Relaxed structures: P2/c ScNbO4(110) on F-43m BN(110)

1 cell of ScNbO4(110) on 4 of BN(110), with [001] along [1-10]; the film is strained by +0.5% and −3.1% in the plane and +1.6% along its normal. The learned potential PET-MAD placed the film on the substrate, for up to three pairs of terminations. DFT then relaxed up to 6 Å on each side of the interface, with the rest of the substrate held and the rest of the film rigid, and the same atoms of each slab alone.

The strained slab of P2/c ScNbO4(110) alone (10 Nb, 40 O and 10 Sc atoms), relaxed in r2SCAN+rVV10:
60
Lattice="5.1061 0 0 0 7.2211 0 0 0 32" pbc="T T F"
O 4.306 6.682 6.704
O 3.733 3.316 6.756
Sc 3.975 1.379 7.381
Nb 4.262 4.972 7.485
O 0.867 4.536 7.896
O 2.197 0.796 7.989
O 4.941 1.689 9.14
O 3.385 5.261 9.125
Nb 1.52 0.818 9.694
Sc 1.581 4.445 9.765
O 2.461 2.647 10.024
O 0.735 6.347 9.986
O 3.129 0.398 10.82
O 4.948 3.915 10.871
Nb 4.066 2.275 11.135
Sc 4.151 5.896 11.105
O 0.569 1.297 11.607
O 2.402 4.901 11.726
O 3.313 2.358 12.841
O 5.093 5.958 12.935
Sc 1.556 1.355 13.428
Nb 1.588 4.967 13.409
O 0.762 3.295 13.675
O 2.55 6.833 13.713
O 4.964 0.925 14.596
O 3.178 4.61 14.561
Sc 4.171 2.866 14.845
Nb 4.135 6.477 14.867
O 0.632 5.483 15.337
O 2.414 1.863 15.437
O 3.369 6.554 16.57
O 0.043 2.933 16.664
Nb 1.644 1.941 17.138
Sc 1.612 5.551 17.157
O 0.818 0.27 17.403
O 2.606 3.808 17.442
O 3.234 1.585 18.29
O 5.02 5.12 18.325
Nb 4.191 3.451 18.596
Sc 4.227 7.061 18.574
O 0.689 2.458 19.066
O 2.47 6.059 19.166
O 3.382 3.52 20.279
O 0.107 7.121 20.395
Sc 1.632 2.522 20.897
Nb 1.707 6.142 20.862
O 0.834 4.5 21.134
O 2.649 0.793 21.192
O 5.044 2.07 22.022
O 3.309 5.776 21.994
Sc 4.198 3.977 22.244
Nb 4.263 0.379 22.321
O 2.392 3.153 22.872
O 0.825 6.714 22.867
O 3.596 0.419 24.026
O 4.888 3.872 24.123
Nb 1.5 3.437 24.506
Sc 1.819 7.03 24.6
O 2.035 5.093 25.241
O 1.466 1.725 25.286
